Relaxed structures from a DFT study of these cases:
- an O vacancy with 2 Y in place of 2 Hf beside it near the interface of amorphous HfO2 on amorphous InGaZnO4
- an O vacancy near the interface of amorphous HfO2 on amorphous InGaZnO4

They can include metastable forms and reference structures, such as a clean host or a free molecule. Learned potentials proposed many of the starting structures, and made any amorphous part.

A periodic cell (Ga20Hf38In20O159Y2Zn20, charge -1, net moment 1 μB), relaxed in r2SCAN:
259
Lattice="11 0 0 0 11 0 0 0 26.3517" pbc="T T T"
O 7.865 1.007 0.003
O 6.091 8.363 0.053
In 1.735 9.3 0.249
O 5.176 0.067 0.445
O 4.429 5.692 0.457
Ga 0.879 4.37 0.713
O 3.461 8.261 0.686
In 9.454 2.208 0.871
O 10.358 5.602 0.914
Zn 5.245 2.012 0.995
O 0.227 7.974 1.117
O 7.603 9.782 1.516
Zn 7.017 7.562 1.602
O 7.199 5.468 1.726
In 4.826 9.597 1.836
In 9.699 9.631 1.838
O 0.751 10.319 1.826
In 1.876 1.071 1.917
O 1.861 5.44 1.931
O 0.84 2.92 2.017
Zn 7.273 0.604 2.052
O 3.679 2.165 2.172
In 3.66 6.62 2.229
O 6.691 2.455 2.272
Ga 9 5.551 2.296
O 8.833 7.516 2.273
Ga 0.67 6.803 2.483
O 9.271 0.847 2.583
O 9.24 3.68 2.652
O 5.391 7.79 2.755
O 3.188 10.474 2.834
Zn 2.909 3.78 2.853
Zn 6.185 4.214 2.881
O 1.983 7.875 3.147
O 4.489 4.894 3.397
O 5.835 10.913 3.369
Ga 1.577 9.662 3.577
Zn 4.209 0.963 3.72
O 10.47 5.976 3.651
In 0.106 3.885 3.808
Zn 8.14 2.504 3.855
O 10.377 9.365 3.907
O 1.208 0.703 4.064
O 7.718 6.077 4.478
In 9.164 7.692 4.501
In 10.182 0.45 4.581
O 1.999 4.095 4.553
In 5.838 7.3 4.732
Ga 6.838 10.48 4.824
O 6.721 3.377 4.947
O 3.718 6.904 4.889
O 7.337 8.762 4.949
O 8.155 0.798 5.189
O 10.156 2.69 5.19
O 3.705 1.812 5.354
O 2.071 9.538 5.424
In 3.709 4.868 5.457
Ga 7.28 4.892 5.822
Zn 5.379 2.28 6.047
In 1.99 0.741 6.08
Ga 3.023 8.1 6.06
O 5.955 0.219 6.27
O 5.676 5.716 6.257
O 9.933 7.645 6.451
O 10.954 10.847 6.48
O 4.768 8.619 6.631
Zn 0.42 8.918 6.737
Ga 10.567 3.157 6.933
Ga 7.69 1.092 7.073
O 0.055 4.882 7.294
O 8.34 4.964 7.323
O 1.834 7.535 7.33
Ga 4.861 10.278 7.434
O 3.307 4.505 7.453
Ga 9.729 6.198 7.521
O 0.944 2.039 7.606
Zn 5.638 7.12 7.627
O 6.411 2.366 7.676
O 3.135 10.888 7.715
O 9.142 2.277 7.784
Zn 1.753 5.672 7.858
O 8.458 10.708 8.021
In 10.374 0.52 8.438
O 7.23 7.382 8.629
O 0.611 9.708 8.841
In 7.711 3.609 8.902
O 4.462 6.626 9.047
O 5.771 10.581 8.966
Ga 4.217 4.679 9.101
Zn 1.949 2.441 9.17
In 7.519 9.313 9.207
O 10.188 6.745 9.253
Ga 2.387 10.222 9.29
Zn 5.395 1.504 9.456
O 3.83 2.866 9.646
O 6.031 4.644 9.826
O 2.384 5.516 9.823
Ga 10.835 8.387 9.915
O 3.602 9.104 10.076
O 2.081 0.72 10.298
O 7.048 2.147 10.302
Ga 3.157 7.262 10.309
O 10.04 1.015 10.478
O 9.028 4.048 10.521
In 6.255 6.688 10.5
O 9.287 9.194 10.554
Ga 9.542 5.783 10.74
O 0.934 3.06 10.782
O 1.356 7.894 10.853
O 6.418 8.835 11.003
In 8.145 0.717 11.284
O 4.929 0.751 11.281
Ga 1.537 4.711 11.252
Ga 4.884 9.902 11.273
Zn 0.606 0.391 11.538
O 8.113 6.569 11.505
In 3.354 2.05 11.653
O 4.419 6.711 11.65
Zn 6.786 3.402 11.831
O 0.011 5.582 11.825
In 10.12 2.899 12.006
O 2.978 4.112 12.259
In 8.354 8.5 12.396
Ga 1.236 8.288 12.701
O 1.28 10.081 12.748
O 8.101 2.262 12.828
Ga 4.192 5.356 12.837
O 7.593 10.537 12.83
O 4.242 9.559 12.961
O 5.758 4.331 13.102
O 10.715 1.158 13.158
O 10.384 8.218 13.29
O 2.651 1.373 13.439
O 2.175 6.84 13.374
O 0.245 3.687 13.723
O 7.077 7.88 13.843
Zn 10.502 10.192 13.96
Zn 2.912 10.469 14.012
Y 0.188 5.887 14.051
Zn 5.613 9.008 14.102
Hf 7.293 0.803 14.483
Hf 1.093 2.034 14.5
O 4.083 5.496 14.71
O 5.533 2.092 14.922
O 1.856 8.788 14.957
O 9.372 5.769 15.051
Zn 7.813 6.809 15.138
O 8.884 10.665 15.145
Hf 5.457 4.133 15.259
Hf 3.028 7.19 15.334
O 0.475 0.125 15.534
O 6.06 10.576 15.584
O 8.235 2.088 15.697
O 4.754 8.179 15.656
O 2.573 2.612 15.893
O 1.471 5.894 15.906
O 3.145 10.838 16.047
O 6.868 5.229 16.071
O 10.962 2.486 16.2
Y 9.104 4.033 16.215
Hf 9.731 0.906 16.509
Hf 4.341 1.387 16.48
Hf 1.37 9.698 16.708
O 7.631 7.81 16.865
O 4.854 3.607 17.083
Hf 5.993 9.077 17.078
O 10.785 8.076 17.168
O 2.528 7.803 17.305
Hf 1.591 3.198 17.583
O 10.92 4.476 17.57
Hf 0.874 6.462 17.751
O 10.216 10.476 17.905
O 5.701 1.294 17.996
O 8.327 4.563 18.126
O 5.252 7.416 18.129
Hf 6.829 6.005 18.157
Hf 9.056 8.62 18.212
O 9.24 1.957 18.269
O 3.232 2.052 18.337
O 7.513 10.003 18.312
O 2.092 10.195 18.459
O 4.905 9.9 18.641
O 2.153 4.973 18.707
O 0.767 1.977 18.953
Hf 5.063 3.041 19.11
Hf 3.575 8.397 19.095
O 8.13 7.081 19.25
Hf 9.855 3.816 19.302
O 5.769 4.995 19.493
O 10.625 5.966 19.451
Hf 9.814 0.561 19.639
Hf 6.257 0.17 19.717
O 1.645 7.58 19.685
Hf 2.492 0.714 19.786
O 10.022 8.664 20.02
O 6.759 2.331 20.111
O 4.488 1.194 20.399
Hf 1.431 5.616 20.547
O 8.676 4.718 20.644
O 0.497 0.073 20.708
O 4.259 7.459 20.74
O 2.959 9.791 20.677
O 8.191 10.961 20.663
O 9.597 2.226 20.836
O 4.084 3.756 20.814
O 0.407 3.977 20.874
Hf 9.297 6.647 20.984
Hf 0.785 9.004 21.095
O 2.227 1.924 21.467
O 5.992 9.913 21.467
Hf 7.502 3.406 21.645
Hf 4.661 5.589 21.633
O 0.216 6.944 21.841
O 7.867 7.79 21.828
Hf 0.342 2.203 21.935
O 2.578 5.863 22.133
O 6.542 5.148 22.206
Hf 4.092 2.261 22.343
Hf 4.181 9.155 22.314
Hf 7.922 9.734 22.334
O 10.105 9.475 22.563
O 2.092 8.624 22.658
O 6.135 2.336 22.828
O 4.007 0.152 22.852
O 8.996 5.725 22.938
O 5.113 7.351 23.148
O 4.191 4.224 23.246
O 8.624 2.946 23.282
O 0.603 0.777 23.488
O 0.359 3.357 23.57
Hf 7.239 6.704 23.552
Hf 1.525 6.933 23.561
O 8.524 0.102 23.916
O 7.322 8.736 24.08
O 3.233 2.06 24.296
Hf 9.665 4.402 24.381
Hf 10.373 10.395 24.375
O 6.11 0.261 24.538
O 3.951 9.22 24.538
Hf 7.236 1.996 24.589
O 0.085 5.98 24.685
O 2.962 6.287 24.768
Hf 4.108 0.206 24.882
O 5.895 5.758 24.867
O 0.6 8.59 24.904
Hf 1.187 2.028 25.045
Hf 4.032 4.32 25.216
O 8.442 6.312 25.322
Hf 4.599 7.372 25.349
O 5.561 2.969 25.672
O 8.239 3.565 25.681
Hf 7.258 9.999 25.761
O 10.753 0.795 25.922
Hf 10.123 7.257 25.918
O 9.291 9.252 25.907
O 10.745 3.34 25.961
O 2.268 3.668 26.013
O 2.364 0.366 26.116
Zn 6.962 4.938 26.258

A periodic cell (Ga20Hf38In20O159Y2Zn20, charge -1, net moment 1 μB), relaxed in r2SCAN:
259
Lattice="11 0 0 0 11 0 0 0 26.3517" pbc="T T T"
O 7.868 1.037 0.022
O 6.073 8.384 0.09
In 1.74 9.298 0.246
O 5.183 0.074 0.441
O 4.414 5.696 0.447
Ga 0.89 4.346 0.716
O 3.459 8.256 0.675
In 9.508 2.188 0.871
O 10.38 5.595 0.909
Zn 5.25 2.019 0.985
O 0.233 7.961 1.114
O 7.617 9.79 1.523
Zn 6.996 7.525 1.611
O 7.194 5.447 1.708
In 4.848 9.577 1.82
In 9.703 9.601 1.842
O 0.755 10.304 1.827
In 1.887 1.055 1.902
O 0.781 2.864 1.984
O 1.857 5.383 1.976
Zn 7.282 0.614 2.057
O 3.675 2.163 2.174
In 3.658 6.597 2.223
O 6.659 2.448 2.302
Ga 9.001 5.534 2.269
O 8.819 7.492 2.27
Ga 0.668 6.78 2.476
O 9.281 0.848 2.59
O 9.239 3.673 2.638
O 5.372 7.771 2.784
O 3.204 10.453 2.818
Zn 2.967 3.769 2.92
Zn 6.185 4.219 2.898
O 1.997 7.842 3.132
O 5.847 10.89 3.37
O 4.505 4.906 3.456
O 10.465 5.957 3.647
Ga 1.606 9.631 3.568
Zn 4.225 0.946 3.704
Zn 8.155 2.487 3.838
In 0.121 3.87 3.785
O 10.362 9.332 3.904
O 1.234 0.655 4.057
O 7.671 6.058 4.471
In 9.14 7.66 4.503
In 10.202 0.425 4.565
O 2.005 4.029 4.593
In 5.791 7.252 4.767
Ga 6.846 10.436 4.819
O 6.759 3.338 4.965
O 3.675 6.846 4.966
O 7.312 8.713 4.967
O 8.171 0.753 5.171
O 10.202 2.667 5.179
O 3.731 1.774 5.36
O 2.072 9.478 5.425
In 3.658 4.829 5.582
Ga 7.278 4.876 5.821
Zn 5.42 2.23 6.024
In 2.017 0.675 6.061
Ga 3.007 8.058 6.127
O 5.985 0.16 6.291
O 5.657 5.648 6.311
O 9.943 7.596 6.447
O 10.969 10.805 6.463
O 4.772 8.536 6.688
Zn 0.406 8.874 6.75
Ga 10.628 3.133 6.922
Ga 7.759 1.058 7.042
O 8.374 4.961 7.292
O 0.115 4.845 7.355
O 1.84 7.526 7.429
Ga 4.9 10.213 7.446
Ga 9.795 6.161 7.544
O 0.994 1.983 7.59
O 3.272 4.537 7.626
O 9.193 2.23 7.731
O 6.461 2.313 7.654
Zn 5.567 7.022 7.709
O 3.169 10.816 7.686
O 8.481 10.673 8.023
Zn 1.745 5.696 8.111
In 10.407 0.482 8.412
O 7.22 7.325 8.633
In 7.713 3.602 8.832
O 0.63 9.675 8.824
Zn 2.157 2.35 9.034
O 5.787 10.485 9.011
In 7.593 9.244 9.203
Ga 2.419 10.082 9.232
Ga 4.219 4.597 9.302
O 4.529 6.519 9.255
O 10.35 6.761 9.264
Zn 5.574 1.452 9.417
O 3.997 2.705 9.535
O 6.09 4.538 10.02
Ga 10.929 8.413 10.008
O 3.691 8.992 9.975
O 9.232 4.084 10.142
O 2.416 5.512 10.116
O 2.221 0.567 10.274
O 7.234 2.108 10.259
O 10.121 1.034 10.445
In 6.351 6.644 10.522
Ga 3.192 7.235 10.533
O 9.315 9.146 10.513
Ga 9.662 5.775 10.698
O 1.378 2.927 10.778
O 1.438 8.005 11.001
O 6.513 8.829 11.059
Ga 4.956 9.902 11.09
O 5.157 0.721 11.304
In 8.2 0.67 11.342
In 10.368 2.943 11.459
O 8.201 6.485 11.464
Zn 0.782 0.478 11.559
In 3.479 1.891 11.568
Ga 1.818 4.521 11.645
Zn 6.711 3.338 11.831
O 10.949 5.08 11.823
O 4.601 6.821 11.896
O 3.622 3.994 11.959
In 8.544 8.385 12.414
O 0.423 10.014 12.632
O 4.186 9.51 12.757
O 7.671 2.023 12.909
Ga 4.503 5.278 12.882
Ga 1.088 8.34 12.9
O 8.203 10.445 12.953
O 10.726 1.65 13.071
O 10.386 7.592 13.125
O 2.603 1.072 13.262
O 6.103 4.457 13.278
O 2.133 6.786 13.351
O 1.392 3.881 13.479
Zn 5.402 8.27 13.454
O 7.152 7.841 13.825
Zn 10.132 10.726 13.812
Y 0.208 5.722 14.012
Zn 3.21 10.385 14.133
Hf 1.33 2.146 14.407
Hf 7.298 0.875 14.568
O 4.094 5.46 14.709
O 1.836 8.847 14.77
O 5.552 2.187 14.995
O 9.413 5.7 15.086
Zn 7.914 6.831 15.165
Hf 2.944 7.135 15.247
O 4.706 8.169 15.348
O 8.885 10.747 15.341
Hf 5.521 4.195 15.357
O 0.568 0.264 15.452
O 8.276 2.167 15.692
O 5.96 10.777 15.736
O 2.732 2.584 15.863
O 0.027 2.721 15.948
O 1.476 5.859 15.925
O 3.228 10.779 16.049
O 6.908 5.364 16.16
Y 9.045 4.079 16.341
Hf 9.9 1.046 16.482
Hf 4.458 1.331 16.522
Hf 1.34 9.774 16.652
O 7.607 8.065 16.8
Hf 5.837 9.019 16.773
O 10.783 8.119 17.107
O 4.954 3.763 17.197
O 2.497 7.898 17.186
Hf 1.677 3.314 17.5
O 10.926 4.505 17.606
Hf 0.863 6.524 17.745
O 10.454 10.56 17.813
O 5.154 7.387 17.947
O 5.773 1.366 18.056
O 9.331 2.034 18.212
O 8.276 4.601 18.238
Hf 6.78 6.055 18.22
Hf 9.089 8.742 18.151
O 3.312 2.111 18.301
O 2.188 10.245 18.371
O 5.095 9.863 18.54
O 7.962 10.382 18.549
O 2.183 5.056 18.677
O 0.887 2.075 18.807
Hf 3.578 8.47 19.021
Hf 5.08 3.09 19.148
O 8.134 7.189 19.182
Hf 9.9 3.848 19.33
O 10.634 6.024 19.446
Hf 9.637 0.511 19.572
O 5.757 5.109 19.618
O 1.65 7.639 19.616
Hf 2.478 0.794 19.708
Hf 6.286 0.215 19.752
O 10.025 8.762 19.976
O 6.777 2.401 20.131
O 4.496 1.225 20.387
Hf 1.442 5.659 20.526
O 0.435 0.124 20.604
O 2.955 9.849 20.616
O 9.632 2.232 20.745
O 8.725 4.764 20.692
O 4.258 7.52 20.663
O 4.055 3.788 20.816
O 8.128 0.139 20.896
O 0.454 3.991 20.854
Hf 9.299 6.707 20.967
Hf 0.785 9.08 21.048
O 2.219 1.915 21.439
O 5.971 9.903 21.445
Hf 4.677 5.646 21.609
Hf 7.511 3.455 21.659
O 0.219 6.994 21.803
O 7.865 7.822 21.827
Hf 0.329 2.173 21.892
O 2.591 5.932 22.102
O 6.545 5.172 22.237
Hf 4.088 2.287 22.332
Hf 4.171 9.178 22.27
Hf 7.894 9.765 22.379
O 2.076 8.68 22.617
O 10.087 9.501 22.556
O 4.014 0.171 22.837
O 6.134 2.373 22.839
O 9.007 5.767 22.947
O 5.096 7.361 23.099
O 8.663 2.928 23.245
O 4.179 4.253 23.233
O 0.602 0.772 23.459
O 0.367 3.346 23.534
Hf 1.525 6.984 23.539
Hf 7.248 6.718 23.556
O 8.523 0.1 23.978
O 7.281 8.742 24.108
O 3.238 2.071 24.283
Hf 9.691 4.402 24.346
Hf 10.386 10.391 24.373
O 6.117 0.276 24.536
O 3.954 9.23 24.514
Hf 7.261 2 24.573
O 0.095 5.995 24.654
O 2.955 6.324 24.751
Hf 4.115 0.211 24.867
O 5.892 5.795 24.867
O 0.611 8.601 24.893
Hf 1.193 2.04 25.012
Hf 4.032 4.334 25.201
O 8.441 6.333 25.335
Hf 4.596 7.394 25.334
O 8.247 3.583 25.626
O 5.57 3.001 25.677
Hf 7.266 10.017 25.78
O 10.771 0.801 25.907
O 10.751 3.349 25.93
Hf 10.131 7.25 25.906
O 9.3 9.246 25.909
O 2.272 3.67 26
O 2.372 0.364 26.102
Zn 6.953 4.917 26.237

A periodic cell (Ga20Hf38In20O159Y2Zn20, charge -1, net moment 1 μB), relaxed in r2SCAN:
259
Lattice="11 0 0 0 11 0 0 0 26.3517" pbc="T T T"
O 7.863 1.074 0.035
O 6.039 8.413 0.109
In 1.714 9.331 0.233
O 5.173 0.096 0.449
O 4.353 5.723 0.43
Ga 0.86 4.351 0.724
O 3.422 8.277 0.67
In 9.523 2.183 0.89
O 10.374 5.619 0.893
Zn 5.234 2.042 0.991
O 0.201 7.979 1.126
O 7.609 9.808 1.532
Zn 6.947 7.502 1.612
O 7.163 5.44 1.691
In 4.842 9.576 1.816
O 0.737 10.309 1.843
In 1.876 1.063 1.909
In 9.681 9.579 1.865
O 0.721 2.841 1.966
O 1.819 5.358 2.022
Zn 7.267 0.625 2.078
O 3.654 2.178 2.195
Ga 8.979 5.532 2.223
In 3.63 6.589 2.217
O 6.633 2.445 2.32
O 8.765 7.475 2.295
Ga 0.639 6.787 2.484
O 9.261 0.869 2.63
O 9.22 3.686 2.616
O 5.327 7.763 2.809
O 3.203 10.466 2.807
Zn 6.188 4.212 2.921
Zn 2.985 3.785 2.969
O 1.99 7.83 3.137
O 5.836 10.878 3.384
O 4.515 4.918 3.472
O 10.434 5.952 3.646
Ga 1.635 9.628 3.562
Zn 4.226 0.957 3.71
Zn 8.187 2.464 3.848
In 0.102 3.869 3.773
O 10.309 9.291 3.92
O 1.234 0.62 4.078
O 7.594 5.996 4.519
In 9.082 7.609 4.525
In 10.203 0.375 4.581
O 1.978 3.968 4.629
In 5.724 7.147 4.786
Ga 6.823 10.363 4.82
O 6.779 3.255 4.99
O 3.619 6.733 5.029
O 7.245 8.631 4.982
O 10.155 2.644 5.144
O 8.174 0.644 5.2
O 3.74 1.76 5.397
O 2.119 9.447 5.41
In 3.596 4.726 5.699
Ga 7.236 4.797 5.865
Zn 5.463 2.132 6.041
In 2.048 0.593 6.077
Ga 2.98 8.002 6.137
O 5.965 0.061 6.308
O 5.586 5.503 6.388
O 9.896 7.527 6.477
O 10.992 10.732 6.471
O 4.749 8.405 6.746
Zn 0.364 8.803 6.779
Ga 10.626 3.076 6.887
Ga 7.8 0.935 7.056
O 8.376 4.879 7.303
O 0.126 4.781 7.363
O 1.801 7.479 7.422
O 1.014 1.936 7.533
Ga 4.905 10.096 7.469
Ga 9.795 6.081 7.569
O 9.242 2.124 7.723
O 6.521 2.201 7.664
O 3.183 10.72 7.724
O 3.17 4.417 7.82
Zn 5.486 6.88 7.792
O 8.535 10.569 8.046
Zn 1.704 5.719 8.235
In 10.468 0.41 8.423
Zn 2.284 2.766 8.668
O 7.17 7.22 8.663
In 7.788 3.476 8.831
O 0.633 9.567 8.824
O 5.834 10.347 9.013
In 7.631 9.129 9.2
O 10.371 6.682 9.308
Ga 2.424 9.989 9.263
Zn 5.661 1.306 9.404
O 4.089 2.54 9.43
O 4.528 6.315 9.392
Ga 4.372 4.423 9.542
O 3.733 8.888 9.975
O 9.352 3.991 10.059
O 6.245 4.422 10.1
Ga 10.956 8.335 10.051
O 2.144 5.728 10.201
O 7.315 1.968 10.255
O 2.134 0.365 10.393
O 10.132 0.883 10.462
O 9.329 9.056 10.541
O 1.493 2.951 10.557
In 6.391 6.575 10.586
Ga 9.699 5.654 10.74
Ga 3.189 7.216 10.657
O 1.441 8.123 11.142
O 6.572 8.754 11.093
Ga 5.003 9.818 11.102
O 5.129 0.647 11.26
In 10.508 2.793 11.306
In 8.216 0.554 11.403
In 3.379 1.779 11.377
O 8.249 6.397 11.487
Zn 0.732 0.204 11.632
O 3.749 4.068 11.571
Ga 1.826 4.502 11.558
Zn 6.728 3.235 11.808
O 10.911 4.887 11.92
O 4.629 6.783 11.972
In 8.627 8.322 12.444
O 0.15 9.838 12.729
O 4.327 9.412 12.791
O 7.653 1.948 12.93
Ga 4.489 5.178 12.86
O 10.863 1.609 13.017
Ga 1.001 8.241 13.03
O 8.194 10.378 13.05
O 2.716 0.997 13.218
O 10.361 7.339 13.25
O 6.076 4.344 13.256
O 1.688 3.808 13.359
O 2.09 6.675 13.428
Zn 5.56 8.171 13.499
O 7.31 7.685 13.879
Zn 10.091 10.791 13.915
Y 0.326 5.511 14.086
Zn 3.33 10.309 14.11
Hf 1.475 2.094 14.355
Hf 7.337 0.919 14.647
O 4.17 5.441 14.692
O 1.849 8.804 14.75
O 5.638 2.257 15.17
Zn 8.325 7.008 15.296
Hf 2.985 7.096 15.285
O 4.726 8.141 15.335
Hf 5.668 4.274 15.366
O 0.644 0.319 15.461
O 8.922 10.84 15.456
O 8.388 2.268 15.647
O 5.967 10.788 15.724
O 2.855 2.57 15.832
O 0.117 2.862 15.779
O 9.986 6.074 15.816
O 1.658 5.612 15.941
O 7.183 5.421 15.953
O 3.28 10.715 16.008
Y 9.057 4.167 16.387
Hf 10.017 1.171 16.501
Hf 4.471 1.261 16.532
Hf 1.329 9.759 16.66
O 7.618 8.186 16.765
Hf 5.817 9.034 16.777
O 10.784 8.27 17.112
O 2.403 7.865 17.152
Hf 1.754 3.397 17.424
O 5.29 4.249 17.351
Hf 0.578 6.427 17.47
O 10.903 4.383 17.669
O 10.457 10.639 17.818
O 5.128 7.411 17.928
O 5.806 1.462 18.041
O 9.354 2.081 18.215
O 8.211 4.579 18.247
Hf 6.687 6.006 18.188
Hf 9.059 8.812 18.158
O 3.422 2.286 18.259
O 2.24 10.29 18.322
O 5.072 9.925 18.508
O 0.996 2.01 18.601
O 2.112 5.177 18.587
O 7.939 10.438 18.563
Hf 3.517 8.511 19.011
O 8.088 7.21 19.119
Hf 5.149 3.196 19.152
O 10.57 6.113 19.343
Hf 9.854 3.861 19.366
Hf 9.633 0.526 19.579
Hf 2.503 0.863 19.654
O 1.625 7.792 19.676
Hf 6.28 0.271 19.752
O 5.807 5.231 19.759
O 9.962 8.861 19.989
O 6.796 2.474 20.155
O 4.505 1.278 20.361
Hf 1.386 5.787 20.397
O 0.451 0.184 20.57
O 2.951 9.933 20.602
O 9.672 2.251 20.733
O 8.7 4.821 20.697
O 4.232 7.596 20.652
O 4.098 3.83 20.804
O 0.461 4.046 20.769
O 8.108 0.197 20.906
Hf 9.239 6.779 20.918
Hf 0.773 9.144 21.042
O 2.224 1.975 21.384
O 5.953 9.959 21.436
Hf 4.644 5.721 21.619
Hf 7.459 3.558 21.701
O 0.152 7.051 21.759
O 7.83 7.872 21.828
Hf 0.347 2.245 21.881
O 2.534 5.966 22.015
Hf 4.079 2.337 22.318
O 6.499 5.231 22.308
Hf 4.149 9.238 22.253
Hf 7.875 9.818 22.381
O 2.055 8.718 22.605
O 10.045 9.56 22.563
O 3.999 0.229 22.835
O 6.114 2.425 22.862
O 8.966 5.803 22.943
O 5.057 7.416 23.093
O 8.662 2.965 23.216
O 4.128 4.302 23.219
O 0.585 0.824 23.446
O 0.368 3.408 23.52
Hf 1.496 6.996 23.474
Hf 7.232 6.77 23.578
O 8.503 0.163 23.986
O 7.253 8.801 24.114
O 3.223 2.125 24.282
Hf 9.668 4.448 24.332
Hf 10.367 10.433 24.372
O 6.101 0.321 24.549
O 3.932 9.284 24.513
Hf 7.279 2.02 24.563
O 0.076 6.037 24.626
O 2.924 6.361 24.707
Hf 4.102 0.258 24.867
O 5.865 5.86 24.881
O 0.588 8.643 24.883
Hf 1.174 2.077 25.005
Hf 3.989 4.363 25.188
O 8.429 6.387 25.338
Hf 4.551 7.434 25.324
O 8.215 3.628 25.586
O 5.545 3.062 25.702
Hf 7.243 10.052 25.796
O 10.769 0.824 25.909
O 10.719 3.371 25.916
Hf 10.123 7.289 25.886
O 9.281 9.282 25.906
O 2.241 3.701 26.004
O 2.359 0.405 26.107
Zn 6.87 4.886 26.231
